Relaxed surfaces of MgV2Mo6S16 (Pnnm)

Miller indices refer to the conventional cell with roughly a = 13.1 Å, b = 11.1 Å, c = 6.4 Å. A slab's termination, or an adsorbate's site, needn't be the most stable one. Unless it was free, the lattice is the bulk crystal's, which may come from another functional.

A (321) slab (8 Mg, 48 Mo, 128 S and 16 V atoms), relaxed in r2SCAN:
200
Lattice="16.9057 0 0 -2.4106 18.2001 0 0 0 26.7" pbc="T T F"
S 1.309 0.747 6.499
S 6.545 2.005 7.122
S 11.637 8.903 7.174
S 1.746 10.081 7.195
S -0.623 6.977 7.369
S 14.405 8.04 7.402
S 10.487 17.995 7.358
S 13.273 15.798 7.495
S 4.806 16.257 7.45
Mo 14.163 17.891 7.646
S 9.908 0.939 7.706
S 7.91 7.697 7.718
Mo 7.76 0.306 7.785
S 10.917 5.794 8.009
S 2.411 6.281 8.047
V 10.068 7.827 8.174
S 5.109 9.424 8.236
S -0.645 15.102 8.185
S 7.861 15.256 8.156
Mo -0.477 17.388 8.19
Mo 1.172 8.317 8.353
V 8.639 17.304 8.403
S 4.028 0.411 8.487
S 5.388 5.385 8.812
Mo 12.642 7.297 8.793
Mg 4.91 2.744 8.886
S 13.952 5.286 8.857
S 10.873 14.319 8.922
Mo 11.398 16.599 8.92
Mo 4.268 7.488 9.039
S 2.494 14.571 8.957
Mo 3.071 16.879 9.045
Mg 3.226 10.595 9.139
S -0.656 9.097 9.548
S 8.411 4.563 9.557
S -0.028 4.712 9.584
V 14.46 15.873 9.61
Mo 6.06 16.094 9.602
Mo 7.251 6.608 9.661
V 15.666 6.71 9.685
S 13.905 13.613 9.697
S 5.421 13.757 9.682
S 13.191 18.084 9.724
S 7.258 0.007 9.979
S 10.87 8.255 10.193
S 3.032 3.93 10.323
Mo 9.111 15.225 10.296
Mo 0.623 15.261 10.299
S 11.456 3.824 10.416
Mo 10.236 5.899 10.372
Mo 1.81 6.023 10.408
S 2.474 8.388 10.352
S 0.047 12.918 10.389
S 8.48 12.891 10.467
S -0.671 17.325 10.474
S 7.954 17.374 10.512
S 13.842 7.556 10.887
S 5.492 7.487 11.034
Mo 12.072 14.433 11.032
V 3.645 14.526 11.02
S 6.004 3.167 11.118
S 14.485 3.156 11.093
S 3.074 12.216 11.113
V 4.824 5.232 11.171
Mo 13.288 5.212 11.167
S 11.431 12.112 11.215
S 10.888 16.54 11.201
S 2.442 16.553 11.266
S -0.031 6.838 11.72
S 8.432 6.83 11.684
Mo -1.772 13.704 11.761
Mo 6.643 13.748 11.777
Mg 16.838 0.006 11.927
S 9.087 2.434 11.889
S 0.587 2.462 11.871
Mo 7.853 4.495 11.901
Mo 16.273 4.53 11.924
Mg -1.179 9.115 11.865
S 6.066 11.414 11.921
S 13.889 15.738 11.886
S 5.416 15.809 11.896
S 14.52 11.382 11.962
S 11.438 6.055 12.438
S 3.062 6.077 12.47
Mo 1.219 12.998 12.483
V 9.665 12.959 12.514
S 3.624 1.69 12.602
S 12.041 1.769 12.611
S 8.487 15.023 12.606
S 0.02 15.061 12.615
Mo 2.429 3.77 12.676
V 10.848 3.766 12.682
S 0.622 10.684 12.726
S 9.062 10.703 12.696
S 6.002 5.354 13.195
S 14.481 5.415 13.243
Mo 4.263 12.273 13.244
Mo 12.685 12.212 13.283
S 3.044 14.336 13.282
S 11.469 14.267 13.338
S 6.619 0.98 13.418
S 15.1 1.049 13.362
Mo 13.884 3.104 13.417
Mo 5.401 3.043 13.456
S 12.088 9.902 13.457
S 3.662 9.962 13.505
S 0.601 4.613 14.004
S 9.042 4.632 13.974
Mo 7.234 11.546 14.023
V -1.185 11.55 14.018
S 1.176 0.293 14.094
S 9.644 0.255 14.085
S 14.528 13.548 14.089
S 6.04 13.626 14.098
Mo 8.445 2.318 14.217
V -0.001 2.357 14.186
S 6.601 9.239 14.23
S 15.132 9.261 14.262
S 12.049 3.934 14.738
S 3.598 3.902 14.779
Mg 10.843 6.201 14.835
Mo 1.81 10.821 14.799
Mo 10.296 10.786 14.776
S 0.577 12.883 14.811
S 9.076 12.854 14.829
Mg 9.731 15.31 14.773
S 1.837 17.707 14.804
S 10.269 17.779 14.814
Mo 3.021 1.568 14.923
Mo 11.436 1.613 14.939
S 1.231 8.486 15.016
S 9.694 8.478 14.98
S 4.811 16.963 15.434
S 15.138 3.204 15.485
V 4.839 10.084 15.529
Mo 13.281 10.104 15.533
S 13.271 16.976 15.499
S 6.589 3.1 15.587
S 3.659 12.149 15.582
S 12.085 12.16 15.607
V 6.018 0.79 15.68
Mo 14.497 0.884 15.668
S 4.172 7.829 15.666
S 12.727 7.76 15.813
S 1.183 2.425 16.233
S -0.701 16.142 16.188
S 7.924 16.191 16.226
S 9.616 2.398 16.311
S 7.189 6.928 16.348
Mo 7.854 9.293 16.292
Mo -0.572 9.417 16.328
S 15.114 11.492 16.284
Mo 0.552 0.092 16.404
Mo 9.04 0.056 16.401
S 6.632 11.386 16.377
S 15.699 7.061 16.507
S 2.405 15.309 16.721
S 4.242 1.559 17.018
S 12.664 1.704 17.003
V 10.903 8.606 17.015
Mo 2.412 8.708 17.039
S 10.968 15.433 16.976
S 9.691 10.605 17.116
S 1.253 10.753 17.143
Mo 1.193 17.422 17.098
V 9.698 17.644 17.09
S 10.32 6.219 17.152
Mg 6.437 4.721 17.561
S 7.17 0.746 17.743
Mo 5.395 7.828 17.661
Mo 4.182 16.638 17.655
S 15.696 0.997 17.778
S 12.617 10.03 17.843
Mg 4.753 12.572 17.814
Mo 12.76 16.917 17.78
Mo 13.927 8.019 17.907
S 4.275 9.931 17.888
S 5.635 14.905 18.213
Mo 8.492 6.999 18.347
V -1.387 16.212 18.297
S 1.803 0.06 18.544
S 10.309 0.214 18.515
S 4.554 5.892 18.464
V -0.404 7.489 18.526
Mo 7.73 16.129 18.51
S 7.253 9.036 18.653
S -1.254 9.522 18.691
Mo 1.903 15.011 18.915
S 1.753 7.619 18.982
S -0.245 14.378 18.994
Mo 9.996 15.625 19.054
S 2.447 17.26 19.25
S 10.886 17.718 19.205
S 12.164 7.277 19.298
S 10.287 8.339 19.331
S 13.671 15.522 19.342
S 7.918 5.235 19.505
S 14.932 6.413 19.526
S 3.119 13.312 19.578
S 8.355 14.57 20.201

A (111) slab (6 Mg, 36 Mo, 96 S and 12 V atoms), relaxed in r2SCAN with the first 63 atoms held:
150
Lattice="12.778 0 0 3.1963 14.297 0 0 0 29.9106" pbc="T T F"
S 1.611 3.424 11.521
S 4.781 3.42 11.529
S 8.029 3.438 11.528
S 11.14 3.443 11.52
S 4.753 10.218 12.407
S 8.001 10.206 12.393
S 11.171 10.203 12.401
S 14.419 10.216 12.415
Mg 9.585 8.22 12.552
S 1.64 6.221 12.696
S 4.751 6.224 12.688
S 8 6.236 12.702
S 11.17 6.234 12.71
S 4.782 13.015 13.582
S 8.03 12.996 13.583
S 11.142 13.001 13.575
S 14.39 13.02 13.574
Mo 1.618 4.094 13.833
Mo 4.772 4.102 13.836
Mo 8.007 4.116 13.842
Mo 11.161 4.109 13.839
Mo 6.391 11.246 13.848
V 3.197 11.254 13.826
V 9.586 11.262 13.829
Mo 12.78 11.252 13.85
S 3.206 2.309 14.079
S 6.397 2.345 14.133
S 9.572 2.324 14.07
S 12.771 2.34 14.105
S 6.379 9.105 14.917
S 9.592 9.146 14.921
S 12.791 9.11 14.933
S 3.188 9.17 14.904
Mg 0 0 15.103
S 12.786 5.127 15.302
S 3.183 5.187 15.272
S 6.382 5.151 15.285
S 9.595 5.192 15.289
S 3.203 11.957 16.101
S 6.402 11.973 16.135
S 9.577 11.952 16.072
S 12.768 11.988 16.127
Mo 3.194 3.045 16.356
V 6.389 3.035 16.377
V 12.778 3.043 16.38
Mo 9.583 3.051 16.358
Mo 4.813 10.188 16.367
Mo 7.967 10.181 16.363
Mo 11.202 10.195 16.369
Mo 14.356 10.203 16.373
S 1.585 1.277 16.632
S 4.833 1.296 16.631
S 7.944 1.301 16.623
S 11.193 1.282 16.624
S 4.804 8.063 17.495
S 7.974 8.061 17.504
S 11.223 8.073 17.518
S 14.334 8.076 17.509
Mg 6.389 6.077 17.654
S 1.555 4.081 17.79
S 4.804 4.094 17.804
S 7.974 4.091 17.813
S 11.222 4.079 17.799
S 4.76 7.013 6.857
S 7.994 7.08 6.871
S 4.864 13.382 7.248
S 11.234 8.026 7.272
S 14.328 8.001 7.29
S 14.302 12.085 7.312
S 11.162 12.167 7.362
Mg 12.756 10.081 7.626
S 4.675 0.616 8.172
S 11.204 0.629 8.315
S 8.004 0.72 8.395
V 12.773 13.255 8.68
S 12.754 4.623 8.837
Mo 4.939 6.235 8.806
Mo 7.837 6.289 8.816
Mo 3.137 13.279 8.755
Mo 9.642 13.429 8.838
S 6.426 4.401 8.918
S 3.134 4.598 8.925
S 9.661 4.7 8.949
Mo 1.48 6.477 8.855
Mo 11.313 6.518 8.866
V 6.34 13.391 8.911
S 6.396 11.314 9.736
Mg 3.467 2.213 9.821
S 3.192 11.191 9.825
S 9.526 11.263 9.799
S 12.765 11.236 9.884
S 3.249 7.32 10.213
S 6.357 7.45 10.233
S 9.534 7.401 10.195
S 12.815 7.494 10.368
S 12.761 14.062 10.901
S 3.183 14.112 10.962
S 6.329 14.19 11.031
S 9.578 14.131 11.067
Mo 12.78 5.213 11.248
V 3.202 5.181 11.308
Mo 6.394 5.182 11.286
V 9.576 5.185 11.298
Mo 4.768 12.338 11.252
Mo 7.974 12.343 11.264
Mo 11.134 12.309 11.272
Mo 14.389 12.314 11.28
S 4.81 10.838 18.685
S 7.974 10.839 18.679
S 11.182 10.865 18.695
S 14.367 10.865 18.702
Mo 1.585 1.948 18.944
Mo 7.975 1.94 18.92
Mo 11.19 1.915 18.905
Mo 4.802 1.975 18.949
V 6.39 9.117 18.929
V 12.778 9.113 18.93
S 9.567 0.1 18.99
Mo 3.189 9.087 18.971
Mo 9.588 9.084 18.974
S 0.05 0.094 19.071
S 6.329 0.127 19.081
S 3.211 0.136 19.277
S 12.78 6.98 19.879
S 6.388 6.96 19.965
S 3.193 6.962 20.216
S 9.584 6.957 20.218
Mg 12.749 12.219 20.32
S 6.429 3.01 20.447
S 12.729 2.978 20.43
S 9.601 2.89 20.478
S 3.184 3.063 20.463
V 9.614 0.734 21.116
S 6.391 9.936 21.116
Mo 12.756 0.81 21.231
S 12.775 9.892 21.19
Mo 6.34 0.861 21.252
V 3.244 1.044 21.317
Mo 11.374 8.044 21.433
Mo 14.183 8.048 21.432
Mo 4.983 8.08 21.446
Mo 7.794 8.078 21.447
S 3.195 9.705 21.359
S 9.584 9.701 21.362
S 11.175 13.62 21.886
S 14.353 13.554 21.904
S 1.574 0.975 22.833
S 4.806 0.932 22.919
S 12.781 7.265 23.143
S 6.388 7.395 23.197

A (120) slab (6 Mg, 36 Mo, 96 S and 12 V atoms), relaxed in r2SCAN with the first 63 atoms held:
150
Lattice="6.3908 0 0 0 28.5928 0 0 0 29.8844" pbc="T T F"
S 1.564 4.776 11.519
S 4.827 4.776 11.519
S 1.618 19.097 11.537
S 4.773 19.097 11.537
S 1.631 12.303 12.421
S 4.759 12.303 12.421
S 1.578 26.604 12.391
S 4.813 26.604 12.391
Mg 0 0 12.554
S 1.578 1.989 12.717
S 4.813 1.989 12.717
S 1.631 16.29 12.687
S 4.759 16.29 12.687
S 1.618 9.496 13.572
S 4.773 9.496 13.572
S 1.564 23.817 13.589
S 4.827 23.817 13.589
Mo 1.577 4.117 13.839
Mo 4.813 4.117 13.839
V 3.195 11.262 13.827
Mo 1.618 18.407 13.842
Mo 4.773 18.407 13.842
V 0 25.55 13.831
Mo 3.195 25.574 13.846
Mo 0 11.255 13.855
S 0 5.903 14.063
S 3.195 5.879 14.102
S 0 20.172 14.141
S 3.195 20.199 14.091
S 3.195 13.343 14.902
S 0 13.398 14.917
S 0 27.669 14.926
S 3.195 27.714 14.937
Mg 3.195 8.219 15.105
S 0 3.04 15.293
S 3.195 3.094 15.308
S 3.195 17.316 15.273
S 0 17.361 15.283
S 0 10.535 16.147
S 3.195 10.559 16.107
S 3.195 24.831 16.118
S 0 24.858 16.069
Mo 0 5.182 16.354
V 3.195 5.176 16.382
Mo 1.577 12.32 16.37
Mo 4.813 12.32 16.37
V 0 19.481 16.379
Mo 3.195 19.456 16.364
Mo 1.618 26.623 16.368
Mo 4.773 26.623 16.368
S 1.618 6.942 16.638
S 4.773 6.942 16.638
S 1.564 21.214 16.62
S 4.827 21.214 16.62
S 1.631 0.148 17.523
S 4.759 0.148 17.523
S 1.578 14.449 17.493
S 4.813 14.449 17.493
Mg 0 16.437 17.655
S 1.631 4.134 17.788
S 4.759 4.134 17.788
S 1.578 18.426 17.818
S 4.813 18.426 17.818
S 1.659 1.094 6.876
S 4.729 1.096 6.876
S 4.609 15.027 7.018
S 1.565 8.995 7.227
S 4.856 10.688 7.322
S 1.607 24.286 7.296
S 4.778 24.284 7.295
S 1.386 14.266 7.446
Mg 5.727 12.95 7.918
S 4.827 7.76 8.176
S 1.63 21.575 8.419
S 4.751 21.572 8.422
Mo 3.266 9.409 8.671
V 6.305 9.355 8.697
V 3.192 23.383 8.68
Mo 6.387 23.364 8.742
Mo 1.747 1.935 8.809
Mo 4.642 1.935 8.809
S 3.195 3.793 8.929
Mo 1.433 15.966 8.901
Mo 4.84 16.072 8.909
S 3.119 17.765 8.924
S 6.368 17.879 8.856
S 0 3.625 8.958
S 3.194 25.468 9.79
S 6.389 25.513 9.801
S 0.036 11.365 9.854
S 3.225 11.425 9.873
Mg 3.186 20.367 9.89
S 0 0.865 10.133
S 3.195 0.758 10.238
S 3.148 15.111 10.329
S 6.327 15.019 10.411
S 0.037 8.479 10.829
S 3.222 8.458 10.842
S 3.193 22.709 10.979
S 6.389 22.663 11.032
Mo 1.65 10.232 11.234
V 0 3.046 11.294
Mo 3.195 3.022 11.297
Mo 4.807 10.236 11.267
V 3.192 17.317 11.315
Mo 6.383 17.315 11.253
Mo 1.576 24.463 11.273
Mo 4.812 24.463 11.273
S 1.565 11.673 18.69
S 4.826 11.674 18.69
S 1.653 25.947 18.694
S 4.735 25.946 18.694
Mo 4.787 6.246 18.945
Mo 1.603 6.267 18.937
V 0 13.395 18.94
Mo 1.589 20.598 18.927
Mo 4.804 20.596 18.922
V 3.195 27.734 18.942
Mo 3.195 13.422 18.956
S 0.006 22.441 18.957
S 3.196 22.459 18.969
Mo 6.389 27.686 18.954
S 3.218 8.086 19.208
S 6.36 8.087 19.225
S 6.389 1.293 19.884
S 3.195 15.595 20.048
S 0 15.566 20.061
S 3.194 1.215 20.182
S 0.03 5.14 20.417
S 3.172 5.138 20.404
S 6.388 19.641 20.499
S 3.205 19.698 20.539
Mg 3.173 24.748 20.466
Mo 0.005 21.886 21.12
V 3.235 21.877 21.099
S 3.195 12.677 21.248
S 6.39 12.713 21.216
S 0 26.85 21.198
Mo 3.197 7.235 21.331
V 6.389 7.199 21.257
Mo 5.014 0.148 21.41
Mo 1.373 0.15 21.41
Mo 1.628 14.432 21.356
Mo 4.762 14.433 21.356
S 3.192 27.123 21.361
S 4.765 23.346 21.929
S 1.669 23.272 22.015
S 1.538 8.487 22.283
S 4.852 7.014 22.893
S 6.388 0.918 23.134

A (230) slab (8 Mg, 48 Mo, 128 S and 16 V atoms), relaxed in r2SCAN with the first 69 atoms held:
200
Lattice="6.3908 0 0 0 45.3182 0 0 0 27.4548" pbc="T T F"
Mo 1.618 18.435 11.418
Mo 4.773 18.435 11.418
S 0 20.222 11.516
S 3.195 20.244 11.464
S 0 27.76 11.453
S 3.195 27.806 11.458
S 1.578 1.995 12.148
S 4.813 1.995 12.148
Mg 0 0 12.21
S 1.618 9.55 12.152
S 4.773 9.55 12.152
Mo 0 11.33 12.236
V 3.195 11.333 12.208
Mo 0 33.988 12.185
V 3.195 33.985 12.213
S 1.618 35.768 12.268
S 4.773 35.768 12.268
S 1.578 43.324 12.273
S 4.813 43.324 12.273
S 0 25.096 12.905
Mo 1.577 4.236 13.024
Mo 4.813 4.236 13.024
S 0 6.035 13.045
S 3.195 13.523 13.041
S 0 13.578 13.05
S 3.195 17.512 12.962
S 0 17.558 12.968
S 3.195 25.074 12.957
Mo 1.618 26.883 13.003
Mo 4.773 26.883 13.003
S 3.195 6.016 13.087
S 1.631 33.108 13.727
S 4.759 33.108 13.727
Mg 3.195 8.454 13.82
V 0 19.787 13.818
Mo 3.195 19.762 13.805
S 1.564 40.689 13.776
S 4.827 40.689 13.776
V 0 42.438 13.822
Mo 3.195 42.464 13.834
S 1.564 21.537 13.863
S 4.827 21.537 13.863
S 1.631 29.117 13.912
S 4.759 29.117 13.912
S 0 3.329 14.59
S 3.195 3.385 14.598
S 0 10.872 14.595
S 3.195 10.892 14.552
Mo 1.577 12.672 14.616
Mo 4.813 12.672 14.616
Mo 1.618 35.342 14.636
Mo 4.773 35.342 14.636
S 0 37.129 14.735
S 3.195 37.151 14.683
S 0 44.668 14.671
S 3.195 44.713 14.677
Mo 0 5.577 15.403
V 3.195 5.574 15.432
Mg 0 16.907 15.429
S 1.578 18.902 15.367
S 4.813 18.902 15.367
S 1.618 26.457 15.371
S 4.773 26.457 15.371
V 3.195 28.241 15.427
S 1.618 7.357 15.487
S 4.773 7.357 15.487
S 1.578 14.913 15.491
S 4.813 14.913 15.491
Mo 0 28.238 15.455
S 1.537 8.753 5.946
S 3.196 0.562 6.656
S 4.85 7.379 6.725
S 6.38 22.933 6.877
S 0.025 16.068 7.197
S 3.174 16.214 7.285
S 1.607 32.712 7.403
S 4.777 33.11 7.417
S 4.778 40.537 7.448
Mo 3.187 8.726 7.524
S 3.173 22.785 7.549
S 1.611 40.543 7.45
V 0.007 8.767 7.595
S 4.651 29.54 7.64
V 6.041 31.346 7.872
S 0 3.113 8.176
S 3.219 10.913 8.207
S 6.362 10.905 8.196
Mo 1.821 1.492 8.294
Mo 4.57 1.493 8.294
S 3.195 3.406 8.275
Mo 3.386 31.405 8.396
Mo 5.122 24.035 8.467
Mo 1.238 24.076 8.452
S 4.756 37.948 8.845
S 1.632 37.958 8.837
S 1.545 26.318 8.928
S 4.773 26.252 8.944
S 1.316 30.187 8.921
V 3.195 39.771 8.918
Mo 0.068 17.174 8.983
S 4.76 18.906 8.971
S 1.623 18.982 8.973
Mg 3.273 20.935 9.004
Mg 6.241 28.251 9.03
Mo 6.388 39.754 8.981
V 3.108 17.185 9.064
S 0 0.567 9.634
S 0.032 8.113 9.714
S 3.171 8.115 9.728
Mo 1.604 9.976 9.784
Mo 4.788 9.953 9.793
Mo 1.423 32.691 9.801
Mo 5 32.847 9.804
S 0.091 34.669 9.835
S 3.195 41.944 9.825
S 6.39 41.987 9.83
S 3.196 0.531 9.93
S 3.168 34.444 9.907
S 4.784 16.192 10.405
Mg 3.184 36.925 10.447
S 1.605 16.151 10.47
Mo 3.195 2.833 10.588
V 0 2.851 10.588
S 1.543 4.597 10.639
S 4.848 4.598 10.639
Mo 3.169 25.506 10.623
V 6.373 25.502 10.642
S 1.629 12.209 10.686
S 4.761 12.2 10.685
S 1.533 23.665 10.677
S 4.816 23.651 10.697
S 3.287 31.51 10.851
S -0.001 39.27 11.331
S 3.194 39.32 11.282
S 6.373 31.735 11.391
Mo 1.575 41.085 11.398
Mo 4.815 41.085 11.398
S 6.387 30.627 16.002
S 3.194 30.55 16.128
S 0 34.421 16.149
S 3.195 34.363 16.149
S 0 42.011 16.129
Mo 1.587 21.179 16.236
Mo 4.811 21.16 16.228
S 0 22.985 16.184
S 3.206 22.984 16.205
S 3.195 41.991 16.181
Mo 1.615 43.798 16.224
Mo 4.775 43.798 16.224
S 1.628 4.738 16.97
S 4.762 4.738 16.97
S 1.566 12.291 16.992
S 4.825 12.291 16.992
V 6.39 36.603 17.042
S 1.623 0.726 17.13
S 4.768 0.726 17.13
V 0 14.026 17.05
Mo 3.195 14.058 17.064
Mo 3.195 36.556 17.06
Mg 3.148 25.481 17.155
S 1.6 38.39 17.162
S 4.79 38.39 17.162
Mo 1.465 29.827 17.626
Mo 4.922 29.815 17.626
S 0.024 20.324 17.828
Mo 1.6 6.981 17.878
Mo 4.791 6.981 17.878
S 3.195 8.757 17.941
S 0 16.313 17.916
S 3.195 16.341 17.902
S 3.19 20.41 17.865
S 0.004 27.96 17.909
S 3.184 28.1 17.87
S 0 8.747 17.952
Mg 6.381 33.312 18.41
V 3.318 22.635 18.504
Mo 6.366 22.595 18.496
S 4.815 24.448 18.556
S 1.518 35.569 18.598
S 4.87 35.568 18.598
S 1.622 43.345 18.6
S 4.769 43.345 18.6
Mo 0 45.143 18.68
V 3.196 45.126 18.651
S 1.682 24.093 19.088
S 1.568 31.477 19.08
S 4.82 31.45 19.089
Mo 1.626 15.334 19.333
Mo 4.764 15.335 19.333
Mo 1.487 37.755 19.344
Mo 4.903 37.755 19.344
S 0 6.118 19.42
S 3.195 6.14 19.43
S 0 13.609 19.388
S 3.195 13.579 19.426
S 4.826 21.87 20.082
S 1.623 0.637 20.167
S 4.767 0.637 20.167
S -0.001 39.27 20.176
S 3.195 37.612 20.891

A (321) slab (8 Mg, 48 Mo, 128 S and 16 V atoms), relaxed in r2SCAN with the first 74 atoms held:
200
Lattice="16.9057 0 0 -2.4106 18.2001 0 0 0 26.5592" pbc="T T F"
Mo 9.084 5.549 11.137
S 7.861 7.628 11.137
S 0.626 12.586 11.088
S 9.055 12.56 11.139
Mo 7.832 14.639 11.139
Mo -0.59 14.662 11.124
Mo 0.6 5.526 11.152
S -0.616 7.602 11.187
S -0.005 3.217 11.315
S 8.488 3.225 11.387
S 3.018 16.188 11.705
S 11.495 16.237 11.676
S 12.072 11.844 11.827
S 3.619 11.864 11.845
V 3.627 4.826 11.899
Mo 12.064 4.844 11.891
V 2.421 13.926 11.898
Mo 10.889 13.92 11.916
S 2.451 6.851 11.951
S 10.864 6.923 11.956
S 3.035 2.527 12.096
S 11.431 2.528 12.118
S 14.488 15.516 12.435
S 6.035 15.535 12.453
Mo 15.121 4.102 12.647
S 6.691 11.148 12.622
S 15.086 11.126 12.622
Mo 5.447 13.215 12.634
Mo 6.637 4.089 12.671
S 5.394 6.156 12.684
S 13.904 6.178 12.683
Mg 14.495 8.652 12.653
Mo 13.869 13.202 12.658
Mg 13.29 17.752 12.653
S 6.049 1.769 12.852
S 14.503 1.788 12.871
S 0.654 14.776 13.188
S 9.049 14.777 13.21
S 1.221 10.381 13.349
Mo 1.196 3.384 13.389
V 9.664 3.378 13.407
S 9.634 10.453 13.354
Mo 0.02 12.46 13.414
V 8.458 12.478 13.407
S 8.466 5.44 13.46
S 0.012 5.46 13.478
S 0.589 1.067 13.629
S 9.066 1.116 13.601
S 3.597 14.079 13.918
S 12.09 14.087 13.99
S 12.7 9.702 14.118
Mo 12.674 2.642 14.181
Mo 4.252 2.665 14.167
S 3.029 4.744 14.167
S 11.458 4.718 14.217
S 4.224 9.676 14.168
Mo 3.001 11.755 14.168
Mo 11.484 11.778 14.154
S 12.069 0.333 14.345
S 3.656 0.341 14.417
S 15.093 13.304 14.734
S 6.663 13.353 14.706
V 15.701 1.942 14.928
Mo 7.233 1.96 14.921
S 7.241 8.96 14.857
S 15.693 8.98 14.875
Mo 6.057 11.036 14.946
V 14.495 11.042 14.928
S 6.032 4.039 14.986
S 14.525 3.967 14.981
S 4.189 17.844 15.147
S 12.699 17.843 15.125
S 9.656 12.632 15.464
S 1.204 12.651 15.483
S 12.928 8.835 6.205
S 10.021 10.611 6.466
S 15.452 0.877 6.747
S 5.979 1.23 6.807
S 1.393 11.056 7.126
S 7.432 8.667 7.232
S 9.268 0.237 7.333
S 2.554 16.262 7.321
S 10.687 16.305 7.261
Mo 10.973 8.947 7.39
S 10.182 6.797 7.463
S 1.826 7.17 7.478
V 4.269 0.149 7.602
V 2.41 9.353 7.824
Mo 9.068 17.945 7.791
S 2.115 0.81 8.045
S 13.883 15.66 8.042
S 4.428 10.37 8.069
S 5.555 15.546 8.057
S 4.828 6.186 8.237
Mo 13.797 8.313 8.224
Mo 4.355 17.62 8.206
Mo 12.555 17.631 8.206
S 13.347 6.052 8.332
Mo 5.53 8.361 8.397
S -1.246 9.618 8.424
S 8.458 14.712 8.796
S -0.049 14.877 8.764
V 8.402 7.589 8.929
S 7.87 5.383 9.02
S -0.614 5.504 9.049
Mo 0.045 7.812 8.974
V 7.43 16.741 8.993
Mo -1.18 16.947 8.966
Mg 2.459 11.634 9.427
S 13.03 0.321 9.459
Mo 11.474 6.926 9.636
Mo 3.049 7.046 9.649
S 10.258 9.071 9.606
S 3.007 14.062 9.59
S 11.524 14.058 9.582
Mo 1.814 16.159 9.642
S 5.052 0.258 9.693
Mg 3.466 2.369 9.665
Mo 10.228 16.09 9.67
S 10.875 4.624 9.821
S 2.44 4.701 9.815
S 1.801 9.149 9.949
S 5.592 17.684 10.237
S 13.854 17.849 10.177
S 6.045 13.276 10.309
S 14.446 13.381 10.307
Mo 6.039 6.246 10.358
V 14.497 6.287 10.375
Mo 4.879 15.364 10.391
V 13.266 15.422 10.362
S 13.211 8.387 10.461
S 5.401 3.931 10.579
S 13.911 4.014 10.568
S 4.9 8.348 10.607
S -0.004 17.007 10.995
S 8.445 16.98 11.012
Mg 9.678 5.812 15.584
S 10.276 8.22 15.604
S 1.857 8.261 15.634
Mo 1.793 1.216 15.677
Mo 10.306 1.192 15.672
S 0.567 3.281 15.713
S 9.098 3.283 15.735
Mo 0.622 10.323 15.652
Mo 9.044 10.301 15.69
S 7.176 17.07 15.76
S -1.265 17.057 15.885
Mg 8.337 14.763 15.978
S 12.722 11.858 16.233
S 4.759 7.454 16.279
S 4.218 11.833 16.275
Mo 13.283 0.477 16.408
S 13.307 7.372 16.369
Mo 12.106 9.527 16.444
S 10.385 16.255 16.44
V 4.849 0.514 16.458
S 12.093 2.547 16.527
S 3.642 2.551 16.491
V 3.629 9.533 16.46
S 1.797 16.381 16.489
S 7.872 6.594 16.945
S 7.233 11.109 17.046
S -1.241 11.168 16.952
S -0.521 6.778 17.121
Mo 6.602 8.778 17.131
S 15.102 1.854 17.224
Mo 15.066 8.843 17.195
Mo 5.414 18.028 17.17
Mo 13.871 18.017 17.18
S 6.618 1.877 17.278
Mg 6.501 4.617 17.424
S 1.881 10.466 17.747
Mg 2.438 12.903 17.668
V 8.531 17.123 17.668
V 9.532 8.161 17.843
S 10.265 10.346 17.781
Mo 0.08 17.388 17.818
Mo 1.056 8.205 17.909
S 9.719 0.937 18.036
S 1.189 1.155 18.017
Mo 4.239 7.332 18.528
S 7.782 15.351 18.506
Mo 11.385 16.493 18.542
Mo 12.724 7.427 18.584
S 4.855 9.536 18.641
S 13.261 9.681 18.59
Mo 2.443 16.377 18.678
S 4.257 0.497 18.755
S 10.653 6.489 18.829
S 12.57 0.186 18.91
S 4.702 17.024 19.057
S 7.888 8.697 19.172
S -0.591 9.066 19.24
S 13.485 17.096 19.224
S 5.436 5.662 19.345
S 2.994 14.285 19.445
S 14.262 6.411 19.603
S 2.25 7.304 19.619
S 10.965 14.756 19.67
S 0.293 16.181 19.721
